Relaxed surfaces of BeB5Ta3 (P-62m)

Miller indices refer to the conventional cell with roughly a = 5.5 Å, c = 3.3 Å. A slab's termination, or an adsorbate's site, needn't be the most stable one. Unless it was free, the lattice is the bulk crystal's, which may come from another functional.

A (11-21) slab (25 B, 5 Be and 15 Ta atoms), relaxed in r2SCAN with the first 14 atoms held:
45
Lattice="6.3536 0 0 -0.6672 6.3185 0 0 0 23.9843" pbc="T T F"
B 2.51 0.435 10.259
B 0.169 2.541 10.259
Be 4.183 4.648 10.259
B 5.72 1.719 11.633
B 1.108 5.869 11.633
B 3.38 3.755 11.695
Ta 1.792 1.991 11.992
Ta 5.805 4.08 12.008
Ta 3.448 6.201 12.008
Be 0.169 0.188 12.351
B 4.183 2.294 12.351
B 1.842 4.401 12.351
B 3.449 1.409 13.725
B 1.039 3.578 13.725
B 4.171 2.168 7.504
B 1.718 4.376 7.504
B 0.061 0.068 7.552
Be 2.482 2.758 7.841
Ta 2.437 0.331 7.927
B 4.838 0.652 7.871
Ta 0.074 2.458 7.927
Ta 4.125 4.584 7.899
B 0.14 4.88 7.871
B 5.791 4.026 9.543
B 3.395 6.182 9.543
B 1.723 1.915 9.568
Ta 0.118 0.131 9.92
Ta 4.123 2.228 9.913
Ta 1.783 4.334 9.913
B 5.065 5.628 13.795
Ta 5.769 1.769 14.057
Ta 3.471 3.857 14.122
Ta 1.153 5.923 14.057
B 5.848 4.157 14.45
B 3.52 6.252 14.45
Be 1.828 2.031 14.47
B 5.145 3.301 15.988
B 2.742 5.463 15.988
Ta 3.508 1.482 16.075
Ta 1.105 3.645 16.075
Ta 5.202 5.78 16.071
B 1.113 1.237 16.244
B 5.865 1.801 16.468
B 1.175 6.022 16.468
Be 3.529 3.921 16.722

A (30-32) slab (50 B, 10 Be and 30 Ta atoms), relaxed in r2SCAN:
90
Lattice="5.4533 0 0 0 13.5973 0 0 0 25.1586" pbc="T T F"
Be 5.421 3.538 7.308
B 1.821 3.56 7.523
B 0.06 8.074 7.543
B 1.716 12.657 7.488
Ta 0.947 5.776 7.639
B 1.758 8.073 7.574
B 0.038 12.622 7.565
Ta 0.908 1.197 7.666
Ta 0.892 10.254 7.667
B 2.747 2.404 8.406
B 2.763 6.938 8.416
B 4.515 6.937 8.367
Be 2.78 11.454 8.376
B 4.514 2.368 8.508
B 4.625 11.468 8.529
Ta 3.647 0.158 8.606
Ta 3.603 4.692 8.63
Ta 3.649 9.17 8.627
B 1.791 1.383 9.736
B 5.448 1.351 9.76
Ta 0.892 3.6 9.769
B 1.862 5.886 9.754
Be 5.433 5.889 9.757
Ta 0.929 8.144 9.815
B 0.006 10.401 9.767
B 1.812 10.381 9.77
Ta 0.909 12.658 9.811
Ta 3.639 2.512 10.849
B 4.518 9.319 10.841
Be 2.734 0.238 10.873
B 4.595 0.227 10.865
B 4.509 4.734 10.904
B 2.715 4.763 10.858
Ta 3.614 7.039 10.892
B 2.733 9.293 10.864
Ta 3.642 11.556 10.859
Ta 0.896 1.403 12.016
B 1.78 3.711 11.98
B 5.451 3.68 12.015
Ta 0.905 5.94 12.03
B 1.865 8.215 12.041
Be 5.449 8.213 12.041
Ta 0.918 10.484 12.013
B 0.003 12.742 12.028
B 1.793 12.716 12.064
Ta 3.645 0.308 13.146
Be 2.723 2.579 13.118
B 4.591 2.577 13.118
Ta 3.631 4.852 13.128
B 2.725 7.112 13.143
Ta 3.622 9.389 13.142
B 2.73 11.646 13.131
B 4.52 11.673 13.094
B 4.507 7.081 13.178
B 0.006 1.498 14.294
B 1.791 1.472 14.317
Ta 0.888 3.752 14.266
B 5.442 6.029 14.3
B 1.783 6.058 14.255
Ta 0.912 8.28 14.309
Be 0.008 10.554 14.286
B 1.868 10.565 14.294
Ta 0.915 12.832 14.299
Ta 3.656 2.648 15.344
Ta 3.636 11.731 15.347
B 2.732 0.391 15.392
B 4.539 0.41 15.388
Be 2.706 4.903 15.402
B 4.589 4.905 15.404
Ta 3.619 7.192 15.39
B 2.721 9.441 15.398
B 4.518 9.409 15.422
Ta 0.922 1.621 16.531
Ta 0.876 6.1 16.528
Ta 0.92 10.634 16.553
B 1.898 12.921 16.63
B 0.036 3.854 16.742
B 1.787 8.423 16.65
B 1.789 3.855 16.792
B 0.02 8.387 16.752
Be 0.053 12.935 16.783
Ta 3.618 0.538 17.492
Ta 3.674 5.016 17.519
Ta 3.635 9.594 17.493
B 2.787 2.718 17.615
B 4.485 2.719 17.585
B 4.547 7.232 17.635
B 2.765 11.767 17.593
B 4.443 11.732 17.671
Be 2.694 7.254 17.85

A (10-11) slab (20 B, 4 Be and 12 Ta atoms), relaxed in r2SCAN with the first 15 atoms held:
36
Lattice="5.4533 0 0 2.7266 5.7388 0 0 0 25.1919" pbc="T T F"
Ta 6.369 5.01 10.574
B 2.727 1.483 11.027
B 4.518 1.445 11.054
Ta 3.622 3.705 11.475
B 1.791 0.226 11.895
B 5.453 0.188 11.922
Ta 6.369 2.4 12.376
Be 5.453 4.631 12.816
B 7.325 4.631 12.816
Ta 3.642 1.123 13.257
B 2.727 3.335 13.711
B 4.518 3.297 13.737
Ta 3.622 5.557 14.158
B 5.453 2.04 14.605
B 1.791 2.078 14.579
Be 5.486 0.912 7.342
B 1.894 1.064 7.602
Ta 6.405 3.081 8.01
B 5.449 5.407 8.236
B 7.217 5.329 8.366
Ta 3.64 1.845 8.825
B 2.754 4.079 9.105
B 4.522 4.101 9.055
Ta 0.91 0.534 9.71
B 1.881 2.8 10.143
Be 5.447 2.799 10.135
Ta 6.384 4.261 14.999
Be 2.72 0.73 15.485
B 4.599 0.736 15.503
Ta 3.647 2.984 15.969
B 2.764 5.167 16.581
B 4.517 5.15 16.623
Ta 0.909 1.712 16.718
B 5.528 3.883 17.229
B 7.209 3.891 17.205
Ta 3.659 0.292 17.548

A (21-31) slab (35 B, 7 Be and 21 Ta atoms), relaxed in r2SCAN with the first 23 atoms held:
63
Lattice="6.3536 0 0 1.0059 8.4408 0 0 0 25.8754" pbc="T T F"
Be 4.183 5.798 11.119
B 1.707 2.97 11.165
Ta 4.132 3.362 11.387
B 4.047 0.982 11.61
B 6.523 3.758 11.641
Ta 6.472 1.335 11.89
B 1.108 7.322 12.147
B 2.51 1.717 12.163
Ta 3.448 7.737 12.427
B 3.38 5.29 12.731
Be 5.856 8.118 12.684
Ta 5.805 5.681 12.953
B 5.72 3.301 13.176
B 1.842 6.077 13.206
Ta 1.792 3.654 13.456
B 1.776 1.2 13.713
B 4.183 4.037 13.728
Ta 4.115 1.616 13.993
Be 6.523 1.996 14.25
B 5.053 7.609 14.296
Ta 1.125 8.001 14.519
B 1.039 5.621 14.741
B 3.516 8.397 14.772
B 2.436 0.261 7.538
Be 0.898 1.276 7.787
Ta 4.679 0.686 7.898
B 5.77 6.821 8.073
B 4.164 7.355 8.119
Ta 1.803 7.206 8.341
B 1.731 4.869 8.511
B 6.514 5.452 8.797
Ta 4.126 5.156 8.856
B 4.19 2.69 9.071
Be 2.478 3.37 9.211
Ta 6.433 3.114 9.362
B 6.406 0.667 9.543
Ta 2.469 1.025 9.819
B 4.854 1.424 10.08
B 3.385 7.088 10.059
Ta 5.808 7.444 10.36
B 5.797 5.025 10.585
B 1.846 7.832 10.579
Ta 1.788 5.4 10.871
Ta 3.457 5.998 15.047
B 3.442 3.541 15.289
B 5.837 6.362 15.31
Ta 5.771 3.965 15.488
B 5.731 1.505 15.844
Be 1.821 4.31 15.854
Ta 1.814 1.831 16.089
B 4.198 2.288 16.33
B 2.71 7.946 16.403
Ta 5.158 8.34 16.563
B 0.159 0.227 16.858
B 5.133 5.905 17.006
Ta 1.093 6.252 17.002
Ta 3.507 4.166 17.541
Be 3.505 6.691 17.576
B 1.136 4.002 17.828
B 5.868 4.553 17.836
B 3.434 1.85 17.896
Ta 5.879 2.261 17.973
B 1.929 2.596 18.289
